Relaxed structures from a DFT study of interstitial H near the interface of amorphous Al2O3 on amorphous In3GaZn2O8

They can include metastable forms and reference structures, such as a clean host or a free molecule. Learned potentials proposed many of the starting structures, and made any amorphous part.

A periodic cell (Al52Ga10HIn30O158Zn20, charge +1), relaxed in r2SCAN:
271
Lattice="11 0 0 0 11 0 0 0 26.1985" pbc="T T T"
O 0.339 10.029 0.146
O 7.442 9.393 0.22
In 8.241 3.475 0.436
O 5.393 7.062 0.467
In 2.534 3.634 0.681
Zn 6.955 0.212 0.837
Zn 3.608 0.286 0.781
O 9.217 5.166 1
Ga 5.678 5.204 1.08
In 3.357 7.37 1.099
In 9.316 9.036 1.087
O 5.955 3.154 1.189
O 1.184 7.719 1.172
O 3.803 5.145 1.443
In 0.099 5.917 1.479
Zn 0.028 2.306 1.636
O 9.159 2.194 1.742
O 3.236 9.589 1.684
O 3.264 1.957 1.948
Zn 1.284 9.705 1.936
O 0.995 3.904 2.28
O 5.818 0.067 2.417
O 9.407 7.446 2.421
O 8.808 10.481 2.54
O 0.832 0.71 2.589
O 6.499 5.663 2.729
Zn 8.435 5.689 2.718
In 5.299 2.07 2.821
O 3.864 7.214 3.142
Zn 4.084 5.149 3.443
Ga 10.265 0.018 3.547
Ga 2.306 1.464 3.503
In 4.237 9.387 3.549
Zn 8.839 2.691 3.562
O 0.541 6.443 3.624
O 0.207 9.383 3.637
O 7.132 1.917 3.952
O 9.412 4.472 4.021
Ga 10.174 7.687 4.127
O 4.704 3.498 4.218
O 6.118 8.875 4.182
In 7.221 10.656 4.163
O 3.539 0.305 4.277
In 0.621 4.362 4.344
Zn 2.272 7.072 4.326
O 10.024 1.466 4.606
In 6.415 6.855 4.598
O 2.622 5.237 4.837
O 1.757 2.522 4.904
O 8.527 7.101 5.03
O 2.923 8.669 5.224
Zn 1.159 9.451 5.38
O 8.851 10.138 5.542
In 6.3 2.84 5.647
O 6.84 4.961 5.685
O 10.842 8.049 5.903
O 6.332 0.445 5.998
Zn 4.297 0.451 6.054
In 8.944 4.965 6.081
In 3.135 3.858 6.215
O 0.09 4.806 6.324
O 5.123 6.882 6.264
In 9.158 1.013 6.489
Zn 1.177 1.552 6.558
O 4.497 2.328 6.618
O 8.12 2.92 6.756
In 8.886 8.387 6.861
O 1.167 10.621 6.864
Zn 0.378 6.531 7.091
In 3.871 8.219 7.134
Zn 5.856 5.451 7.328
O 10.605 1.968 7.531
O 4.287 10.26 7.617
O 9.357 6.399 7.671
O 2.113 2.817 7.756
O 1.777 7.728 7.884
O 7.153 8.707 7.969
In 6.425 10.732 8.017
O 4.166 4.686 8.08
Ga 0.928 9.443 8.229
O 8.358 0.521 8.398
In 3.995 2.519 8.712
O 10.17 9.125 8.788
O 5.951 1.695 8.92
In 7.785 2.758 8.865
O 6.825 4.81 8.926
In 0.372 3.012 9.113
O 4.371 7.99 9.241
Zn 8.634 5.585 9.276
O 9.441 3.841 9.735
Zn 2.265 7.487 9.837
In 6.556 8.131 9.901
O 1.808 9.63 9.851
In 3.947 10.08 9.867
O 3.259 1.049 9.997
In 4.801 5.205 10.057
In 9.266 0.077 10.199
O 6.073 10.174 10.191
Ga 10.148 8.043 10.349
O 10.861 1.336 10.397
O 1.805 3.745 10.42
O 8.495 7.191 10.425
O 0.516 6.894 10.642
Zn 1.503 0.43 10.669
O 4.617 3.245 10.722
Zn 5.952 1.637 10.919
O 7.956 1.681 10.894
O 3.193 6.308 11.08
O 6.008 6.481 11.172
O 9.854 9.509 11.526
Ga 2.989 2.768 11.578
In 9.23 2.97 11.888
In 1.411 5.316 11.88
O 3.739 9.529 12.005
Zn 7.865 6.409 12.171
O 2.111 1.3 12.325
In 4.486 7.472 12.316
O 10.811 4.053 12.503
O 5.313 1.224 12.677
O 7.98 4.564 12.673
O 6.25 8.563 12.7
Zn 5.532 10.341 12.762
O 2.895 4.095 12.859
O 10.023 1.415 13.299
Ga 9.938 8.965 13.307
O 8.716 7.57 13.525
Ga 0.843 1.461 13.604
In 2.464 9.497 13.642
O 0.639 8.389 13.742
O 3.393 7.563 14.023
O 0.944 5.671 14.091
Ga 5.902 2.029 14.191
Al 10.974 4.242 14.231
O 5.648 3.883 14.262
Al 7.453 4.22 14.31
Zn 3.817 4.489 14.393
O 7.707 2.435 14.471
In 7.158 8.56 14.584
O 1.303 10.964 14.575
O 6.369 10.505 14.667
O 0.953 2.884 14.758
O 9.412 9.938 14.82
Al 0.777 7.122 14.981
In 9.168 1.099 15.211
O 9.524 4.465 15.252
O 7.298 5.702 15.386
O 3.076 9.433 15.731
O 5.267 1.601 15.927
O 4.056 5.819 15.909
O 10.23 7.293 15.883
Al 3.653 7.688 15.856
O 5.633 7.731 15.937
Al 8.976 6.029 16.006
Al 6.168 0.101 16.293
O 3.031 3.575 16.278
O 1.938 6.948 16.276
Al 9.777 8.997 16.317
Al 1.824 10.566 16.261
Al 5.77 5.916 16.403
Al 1.248 2.667 16.521
O 8.093 8.484 16.635
O 10.41 2.08 16.711
Al 2.401 5.24 16.704
O 7.857 0.427 16.79
O 2.112 1.179 16.858
Al 4.574 2.925 16.917
O 0.684 4.367 17.033
O 0.286 9.781 16.958
O 5.74 4.248 17.226
Al 9.771 3.662 17.278
O 5.504 9.899 17.403
Al 6.538 8.328 17.494
O 8.895 5.262 17.613
O 8.043 2.957 17.785
O 3.872 7.817 17.877
O 6.608 6.487 17.981
Al 7.266 4.527 18.108
Al 7.949 1.3 18.32
O 2.596 10.334 18.255
O 4.243 2.11 18.422
Al 4.088 9.473 18.355
O 2.549 5.354 18.479
Al 2.594 1.217 18.682
Al 0.828 9.7 18.692
O 1.437 2.611 18.765
Al 2.683 7.041 18.911
Al 1.037 4.421 19.012
O 6.49 0.679 19.134
O 10.216 3.562 19.121
O 1.331 8.092 19.19
O 6.828 8.638 19.252
O 10.156 9.144 19.321
O 9.322 0.952 19.386
O 0.018 5.849 19.385
Al 10.89 1.912 19.517
O 0.762 0.242 19.625
Al 7.224 6.915 19.711
Al 5.127 1.676 19.922
O 7.479 4.863 19.855
Al 9.423 5.119 19.888
Al 10.692 7.498 19.94
O 8.935 6.906 20.12
O 4.523 9.478 20.165
Al 6.388 10.118 20.234
Al 9.501 10.428 20.292
O 3.376 1.053 20.386
O 3.359 6.909 20.552
O 6.018 2.92 20.887
O 1.673 4.371 20.868
O 5.925 6.532 20.896
O 7.967 10.249 21.075
Al 6.139 4.729 21.237
O 0.413 1.968 21.263
Al 4.77 7.863 21.323
O 5.601 0.499 21.367
Al 2.942 5.439 21.414
Al 0.957 0.279 21.539
Al 3.861 10.721 21.457
O 9.797 4.68 21.576
O 2.187 9.94 21.591
O 0.385 7.348 21.659
O 10.453 10.384 21.783
O 4.38 4.572 21.91
Al 1.341 3.138 22.11
O 6.033 8.916 22.052
Al 6.499 1.846 22.285
Al 1.729 8.39 22.369
Al 0.092 5.683 22.515
Al 7.473 9.644 22.643
O 8.18 2.33 22.689
O 7.132 4.869 22.809
O 3.585 8.034 22.81
O 2.063 5.962 22.933
O 2.803 2.673 23.034
Al 8.813 4.131 22.965
O 3.997 0.077 23.271
O 0.469 4.005 23.334
O 1.124 0.629 23.402
O 8.854 8.855 23.429
Al 10.302 9.913 23.448
O 7.028 0.141 23.584
Al 4.186 3.728 23.567
O 5.587 2.557 23.685
O 9.731 5.9 23.708
O 0.727 8.877 23.848
Al 2.736 1.117 23.925
Al 3.256 6.715 23.995
H 4.667 8.771 24.092
O 4.625 5.618 24.162
Al 8.52 1.507 24.257
Al 6.402 5.6 24.251
Al 5.405 10.909 24.324
Al 9.036 7.327 24.375
O 9.833 0.303 24.501
O 9.281 3.362 24.636
O 7.283 7.084 24.697
O 5.277 9.166 24.763
Al 0.019 3.774 25.001
Al 0.571 0.561 25.281
O 2.552 7.585 25.314
O 3.939 3.255 25.352
O 2.375 0.622 25.552
Al 5.65 2.572 25.621
O 6.584 4.549 25.633
Al 0.86 8.339 25.628
O 7.446 1.745 25.675
O 10.084 7.793 25.709
O 5.177 0.759 25.84
Al 6.378 8.177 25.793
O 0.416 2.259 25.871
O 0.994 4.888 25.969

A periodic cell (Al52Ga10HIn30O158Zn20, charge +1), relaxed in r2SCAN:
271
Lattice="11 0 0 0 11 0 0 0 26.1985" pbc="T T T"
In 8.359 3.489 0.259
O 7.393 9.412 0.276
In 2.542 3.681 0.583
O 5.534 7.049 0.604
Zn 6.887 0.231 0.828
Zn 3.68 0.39 0.825
O 9.318 5.181 0.942
O 5.956 3.137 1.135
Ga 5.724 5.166 1.056
In 3.454 7.366 1.071
O 1.268 7.743 1.141
In 9.091 8.921 1.297
O 3.84 5.146 1.425
In 0.184 5.939 1.541
Zn 0.03 2.401 1.56
O 9.155 2.244 1.692
O 3.253 9.676 1.679
O 3.284 2.034 1.935
Zn 1.344 9.582 2.056
O 1.025 3.935 2.28
O 5.785 0.112 2.422
O 0.834 0.742 2.516
O 9.401 7.343 2.52
O 8.804 10.515 2.577
O 6.541 5.572 2.744
Zn 8.463 5.554 2.672
In 5.33 2.132 2.819
O 3.88 7.247 3.125
Zn 4.097 5.155 3.413
Ga 10.314 0.066 3.495
Ga 2.305 1.493 3.461
Zn 8.85 2.688 3.528
In 4.281 9.421 3.53
O 0.193 9.394 3.64
O 0.585 6.475 3.654
O 7.149 1.924 3.957
O 9.448 4.457 4.029
O 6.18 8.86 4.084
O 4.725 3.524 4.231
Ga 10.181 7.649 4.21
In 7.232 10.674 4.198
O 3.498 0.309 4.266
In 0.65 4.363 4.351
Zn 2.329 7.087 4.351
O 10.031 1.469 4.588
In 6.459 6.842 4.574
O 2.653 5.248 4.824
O 1.771 2.533 4.883
O 8.543 7.105 5.103
O 2.963 8.696 5.223
Zn 1.19 9.456 5.382
O 8.83 10.132 5.591
In 6.316 2.843 5.658
O 6.864 4.96 5.691
O 10.868 8.072 5.935
O 6.29 0.432 5.979
Zn 4.263 0.465 6.044
In 8.965 4.959 6.1
In 3.17 3.877 6.207
O 5.17 6.92 6.25
O 0.111 4.828 6.319
In 9.201 1.008 6.488
Zn 1.213 1.564 6.543
O 4.507 2.334 6.612
O 8.143 2.909 6.745
In 8.889 8.395 6.915
O 1.17 10.635 6.856
Zn 0.397 6.539 7.119
In 3.909 8.235 7.146
Zn 5.878 5.478 7.322
O 10.636 1.989 7.506
O 4.277 10.283 7.62
O 2.134 2.835 7.733
O 9.39 6.401 7.693
O 1.809 7.74 7.876
O 7.155 8.721 8.024
In 6.423 10.743 8.007
O 4.189 4.709 8.067
Ga 0.946 9.448 8.218
O 8.365 0.521 8.377
In 4.002 2.538 8.708
O 10.187 9.127 8.78
O 5.956 1.705 8.891
In 7.792 2.755 8.853
O 6.842 4.809 8.914
In 0.391 3.016 9.104
Zn 8.642 5.585 9.286
O 4.38 8.027 9.262
O 9.453 3.833 9.703
Zn 2.304 7.491 9.827
O 1.809 9.645 9.844
In 3.943 10.108 9.872
O 3.251 1.079 10.008
In 6.573 8.184 9.977
In 4.849 5.192 10.057
In 9.271 0.063 10.175
O 6.064 10.236 10.195
Ga 10.175 8.035 10.342
O 10.853 1.339 10.377
O 1.856 3.723 10.384
O 8.516 7.197 10.423
O 0.549 6.889 10.61
Zn 1.487 0.427 10.671
O 4.648 3.237 10.712
Zn 5.967 1.603 10.904
O 7.96 1.656 10.865
O 3.224 6.292 11.063
O 6.027 6.483 11.173
O 9.868 9.509 11.507
Ga 3.019 2.725 11.561
In 9.242 2.942 11.845
In 1.449 5.292 11.837
O 3.728 9.538 12.002
Zn 7.891 6.37 12.148
O 2.1 1.279 12.325
In 4.49 7.481 12.298
O 10.848 4.015 12.411
O 7.951 4.513 12.574
O 6.257 8.596 12.631
O 5.29 1.248 12.671
O 2.9 4.053 12.846
Zn 5.507 10.364 12.775
O 10.006 1.404 13.284
Ga 9.923 8.971 13.289
O 8.703 7.569 13.49
Ga 0.824 1.451 13.594
In 2.449 9.495 13.635
O 0.625 8.386 13.714
O 0.934 5.661 14.028
O 3.398 7.558 14
Al 10.951 4.237 14.136
Ga 5.881 2.076 14.175
O 5.679 3.921 14.232
Al 7.532 4.224 14.266
Zn 3.844 4.509 14.347
O 7.692 2.422 14.459
In 7.13 8.523 14.551
O 6.344 10.467 14.648
O 1.284 10.96 14.573
O 0.9 2.887 14.739
O 9.402 9.937 14.803
Al 0.753 7.102 14.934
O 9.429 4.521 14.988
In 9.139 1.094 15.203
O 7.27 5.724 15.329
O 3.049 9.417 15.719
O 10.207 7.27 15.842
Al 3.634 7.667 15.838
O 5.234 1.595 15.902
O 4.039 5.789 15.883
Al 8.964 5.988 15.921
O 5.612 7.708 15.918
O 1.914 6.917 16.222
Al 6.138 0.09 16.258
O 2.985 3.546 16.274
Al 9.757 8.974 16.288
Al 1.791 10.546 16.259
Al 5.762 5.875 16.364
Al 1.2 2.664 16.495
O 8.072 8.485 16.604
O 10.365 2.086 16.71
Al 2.367 5.217 16.668
O 7.816 0.42 16.783
O 2.028 1.163 16.878
Al 4.529 2.897 16.923
O 0.26 9.75 16.947
O 0.62 4.337 17.056
O 5.726 4.207 17.211
Al 9.762 3.607 17.421
O 5.486 9.888 17.373
O 8.876 5.188 17.503
Al 6.523 8.313 17.458
O 8.026 2.913 17.843
O 3.849 7.799 17.836
O 6.61 6.442 17.947
Al 7.258 4.493 18.098
O 2.565 10.296 18.233
Al 7.909 1.252 18.335
Al 4.071 9.454 18.316
O 4.187 2.054 18.419
O 2.531 5.341 18.424
Al 2.524 1.171 18.696
Al 0.81 9.666 18.683
O 1.406 2.606 18.812
Al 2.682 7.01 18.891
Al 1.091 4.414 19.063
O 6.46 0.639 19.172
O 10.168 3.542 19.231
O 1.301 8.037 19.15
O 6.813 8.602 19.217
O 10.14 9.143 19.312
O 9.303 0.936 19.394
O 0.022 5.788 19.494
O 0.753 0.247 19.597
Al 10.869 1.899 19.553
Al 7.207 6.878 19.653
Al 5.048 1.587 19.919
O 7.496 4.789 19.864
Al 10.649 7.486 19.915
Al 9.417 5.095 20.016
O 8.906 6.866 20.047
O 4.519 9.433 20.118
Al 6.375 10.05 20.264
Al 9.485 10.415 20.294
O 3.345 0.936 20.394
O 3.422 6.849 20.483
O 5.921 6.463 20.827
O 5.885 2.906 20.89
O 1.843 4.354 20.856
O 7.964 10.232 21.079
Al 4.798 7.827 21.227
O 0.414 1.975 21.296
Al 6.107 4.718 21.25
O 5.561 0.424 21.401
Al 0.942 0.261 21.499
Al 3.775 10.534 21.473
Al 2.948 5.547 21.557
O 0.14 7.481 21.632
O 2.063 9.881 21.556
O 9.745 4.764 21.757
O 10.4 10.469 21.797
O 6.129 8.813 21.935
Al 1.394 3.162 22.073
O 4.377 4.652 22.133
Al 6.408 1.794 22.211
Al 1.713 8.2 22.351
Al 0.164 5.834 22.561
O 3.628 8.299 22.557
Al 7.544 9.491 22.613
O 8.117 2.136 22.696
O 1.948 6.367 22.748
O 7.145 4.794 22.779
O 2.831 2.514 22.936
Al 8.697 3.876 22.875
O 0.702 4.141 23.305
O 3.969 10.936 23.306
O 1.099 0.57 23.426
O 8.957 8.813 23.425
Al 10.405 9.898 23.438
Al 4.169 3.524 23.488
O 5.584 2.437 23.649
O 7.038 10.902 23.667
O 0.761 8.815 23.838
Al 2.742 1.018 23.878
O 10.291 6.092 24.101
O 5.02 6.366 24.085
Al 8.312 1.125 24.197
Al 6.57 5.683 24.226
Al 4.082 7.795 24.166
Al 5.37 10.693 24.36
O 9.831 0.271 24.532
O 9.283 3.671 24.522
Al 9.275 7.419 24.529
O 5.294 8.998 24.804
Al 10.964 4.278 24.891
O 7.574 7.039 24.858
Al 0.488 0.894 25.134
O 4.024 3.43 25.264
O 2.774 7.938 25.326
O 2.382 0.965 25.577
O 7.465 1.734 25.618
Al 5.688 2.597 25.564
O 6.59 4.517 25.556
Al 1.006 8.38 25.593
O 5.179 0.741 25.785
O 0.298 2.54 25.771
Al 6.456 8.108 25.794
O 10.154 8.17 25.861
O 1.114 5.067 26.011
H 1.727 10.572 26.13
O 0.81 10.199 26.182

A periodic cell (Al52Ga10HIn30O158Zn20, charge +1), relaxed in r2SCAN:
271
Lattice="11 0 0 0 11 0 0 0 26.1985" pbc="T T T"
O 0.416 10.182 0.149
In 8.339 3.486 0.282
O 7.467 9.411 0.302
In 2.442 3.68 0.558
O 5.518 7.026 0.581
Zn 3.59 0.671 0.723
H 3.293 9.415 0.71
Zn 6.865 0.198 0.823
O 9.232 5.196 0.968
In 3.376 7.077 0.99
O 5.977 3.151 1.149
Ga 5.759 5.157 1.059
O 1.335 7.802 1.17
In 9.314 9.108 1.171
O 3.853 5.064 1.44
In 0.074 6.078 1.466
Zn 10.995 2.446 1.614
O 3.228 9.907 1.555
O 9.133 2.242 1.71
Zn 1.241 9.802 1.934
O 3.274 2.13 1.971
O 0.992 3.999 2.252
O 5.791 0.082 2.451
O 9.417 7.461 2.457
O 0.835 0.814 2.567
O 8.836 10.543 2.6
Zn 8.443 5.664 2.697
In 5.356 2.118 2.821
O 6.499 5.593 2.775
O 3.83 7.354 3.003
Zn 4.153 5.134 3.431
Ga 2.314 1.542 3.489
Zn 8.844 2.727 3.539
In 4.307 9.421 3.492
Ga 10.31 0.097 3.563
O 0.572 6.513 3.614
O 0.24 9.449 3.629
O 7.16 1.928 3.965
O 9.433 4.502 4.015
O 6.176 8.865 4.127
O 3.491 0.292 4.222
O 4.741 3.494 4.239
Ga 10.191 7.718 4.16
In 7.252 10.67 4.186
In 0.654 4.425 4.303
Zn 2.321 7.12 4.267
O 10.043 1.53 4.621
In 6.482 6.861 4.614
O 2.698 5.287 4.784
O 1.779 2.583 4.898
O 8.565 7.129 5.069
O 2.991 8.694 5.191
Zn 1.23 9.476 5.364
O 8.865 10.161 5.569
In 6.309 2.837 5.671
O 6.879 4.968 5.696
O 10.879 8.102 5.905
O 6.295 0.44 5.971
Zn 4.264 0.46 6.019
In 8.984 4.965 6.087
In 3.146 3.909 6.212
O 5.151 6.896 6.246
O 0.141 4.848 6.284
In 9.192 1.031 6.498
Zn 1.196 1.595 6.547
O 4.477 2.332 6.601
O 8.137 2.922 6.756
O 1.193 10.656 6.843
In 8.915 8.411 6.895
Zn 0.408 6.563 7.079
In 3.905 8.235 7.123
Zn 5.881 5.468 7.325
O 10.628 1.993 7.532
O 4.278 10.28 7.599
O 2.118 2.862 7.742
O 9.401 6.405 7.672
O 1.811 7.755 7.857
O 7.16 8.717 7.978
In 6.418 10.742 7.997
O 4.189 4.704 8.063
Ga 0.952 9.466 8.203
O 8.359 0.518 8.379
In 3.99 2.53 8.7
O 10.193 9.132 8.765
O 5.95 1.706 8.889
In 7.784 2.762 8.863
O 6.842 4.816 8.919
In 0.386 3.018 9.128
O 4.381 8.018 9.237
Zn 8.652 5.589 9.27
O 9.447 3.838 9.711
Zn 2.295 7.492 9.812
O 1.809 9.641 9.835
In 6.569 8.164 9.926
In 3.946 10.096 9.863
O 3.253 1.065 9.995
In 4.836 5.191 10.055
In 9.266 0.068 10.179
O 6.069 10.212 10.173
Ga 10.173 8.042 10.331
O 10.855 1.333 10.388
O 1.854 3.735 10.393
O 8.514 7.201 10.406
O 0.543 6.891 10.601
Zn 1.495 0.425 10.671
O 4.638 3.234 10.71
Zn 5.953 1.605 10.904
O 7.951 1.659 10.867
O 3.216 6.3 11.054
O 6.023 6.489 11.157
O 9.865 9.508 11.504
Ga 3.011 2.743 11.572
In 1.438 5.305 11.842
In 9.226 2.942 11.859
O 3.723 9.532 11.999
Zn 7.88 6.379 12.139
O 2.101 1.29 12.323
In 4.488 7.477 12.295
O 10.846 4.002 12.408
O 7.942 4.521 12.579
O 5.294 1.236 12.673
O 6.246 8.584 12.655
Zn 5.503 10.352 12.789
O 2.901 4.075 12.85
O 10.002 1.396 13.29
Ga 9.915 8.967 13.289
O 8.696 7.567 13.487
Ga 0.822 1.445 13.593
In 2.449 9.477 13.638
O 0.618 8.383 13.721
O 0.91 5.663 14.016
O 3.398 7.541 14.003
Al 10.944 4.229 14.134
Ga 5.876 2.065 14.183
O 5.671 3.909 14.236
Al 7.522 4.22 14.269
Zn 3.842 4.512 14.36
O 7.688 2.416 14.455
In 7.123 8.511 14.566
O 1.296 10.956 14.572
O 0.901 2.884 14.737
O 6.333 10.456 14.66
O 9.395 9.927 14.809
Al 0.741 7.095 14.938
O 9.424 4.509 14.992
In 9.128 1.083 15.207
O 7.264 5.715 15.34
O 3.046 9.4 15.721
O 10.196 7.258 15.848
Al 3.627 7.651 15.847
O 5.225 1.584 15.908
O 4.035 5.778 15.9
Al 8.96 5.97 15.932
O 5.606 7.696 15.936
O 1.906 6.9 16.22
Al 6.124 0.075 16.271
O 2.979 3.536 16.285
Al 9.75 8.963 16.295
Al 1.793 10.535 16.262
Al 5.758 5.865 16.381
Al 1.197 2.655 16.492
O 8.065 8.48 16.617
O 10.361 2.074 16.707
Al 2.362 5.207 16.688
O 7.804 0.41 16.788
O 2.017 1.153 16.887
Al 4.521 2.883 16.934
O 0.26 9.732 16.943
O 0.619 4.322 17.067
O 5.719 4.193 17.219
Al 9.755 3.59 17.426
O 5.479 9.872 17.392
O 8.868 5.17 17.513
Al 6.52 8.298 17.477
O 8.017 2.895 17.851
O 3.84 7.776 17.859
O 6.605 6.426 17.963
Al 7.249 4.475 18.11
O 2.564 10.276 18.231
Al 7.895 1.234 18.344
Al 4.067 9.431 18.338
O 4.18 2.038 18.429
O 2.525 5.328 18.445
Al 2.514 1.153 18.704
Al 0.806 9.64 18.678
O 1.403 2.592 18.837
Al 2.686 6.99 18.932
Al 1.084 4.398 19.076
O 6.451 0.621 19.188
O 10.159 3.52 19.232
O 1.3 8.019 19.168
O 6.806 8.581 19.239
O 10.129 9.116 19.299
O 9.295 0.906 19.388
O 0.009 5.77 19.494
O 0.751 0.228 19.582
Al 10.857 1.877 19.552
Al 7.194 6.853 19.677
Al 5.036 1.566 19.93
O 7.481 4.769 19.876
Al 10.642 7.466 19.927
Al 9.406 5.072 20.017
O 8.895 6.844 20.067
O 4.514 9.401 20.143
Al 6.363 10.027 20.289
Al 9.457 10.378 20.284
O 3.337 0.905 20.394
O 3.411 6.829 20.533
O 5.864 2.882 20.912
O 1.82 4.353 20.887
O 5.904 6.436 20.852
O 7.949 10.218 21.095
O 0.395 1.939 21.301
Al 6.09 4.689 21.276
Al 4.798 7.808 21.274
O 5.54 0.398 21.413
Al 0.913 0.223 21.471
Al 3.763 10.509 21.487
Al 2.933 5.533 21.615
O 0.138 7.456 21.643
O 2.047 9.865 21.566
O 9.752 4.716 21.745
O 10.381 10.426 21.77
O 6.141 8.791 21.979
Al 1.364 3.134 22.075
Al 6.405 1.758 22.227
O 4.346 4.609 22.187
Al 1.691 8.188 22.39
Al 0.155 5.803 22.554
O 3.615 8.319 22.584
O 8.102 2.163 22.686
Al 7.558 9.502 22.653
O 7.133 4.804 22.797
O 1.931 6.364 22.799
O 2.769 2.422 22.938
Al 8.691 3.892 22.895
O 0.711 4.119 23.321
O 3.943 10.914 23.325
O 0.984 0.447 23.459
Al 4.111 3.43 23.494
O 8.988 8.866 23.49
Al 10.456 10.001 23.463
O 7.028 10.96 23.649
O 5.558 2.4 23.658
Al 2.624 0.911 23.858
O 0.751 8.815 23.884
O 10.193 6.005 24.039
O 4.984 6.426 24.09
Al 8.317 1.193 24.207
Al 6.525 5.71 24.222
Al 4.115 7.896 24.201
Al 5.371 10.747 24.363
O 9.288 3.583 24.539
Al 9.278 7.393 24.501
O 9.788 0.317 24.572
O 7.562 7.045 24.842
O 5.351 9.054 24.847
Al 10.951 4.254 24.891
Al 0.472 0.778 25.332
O 3.979 3.401 25.277
O 2.837 8.139 25.414
O 2.303 0.884 25.546
O 6.549 4.513 25.533
O 7.439 1.756 25.629
Al 5.691 2.624 25.563
Al 0.975 8.501 25.656
O 5.18 0.772 25.807
O 0.366 2.542 25.836
Al 6.5 8.118 25.835
O 10.205 7.909 25.901
O 1.075 5.136 25.993
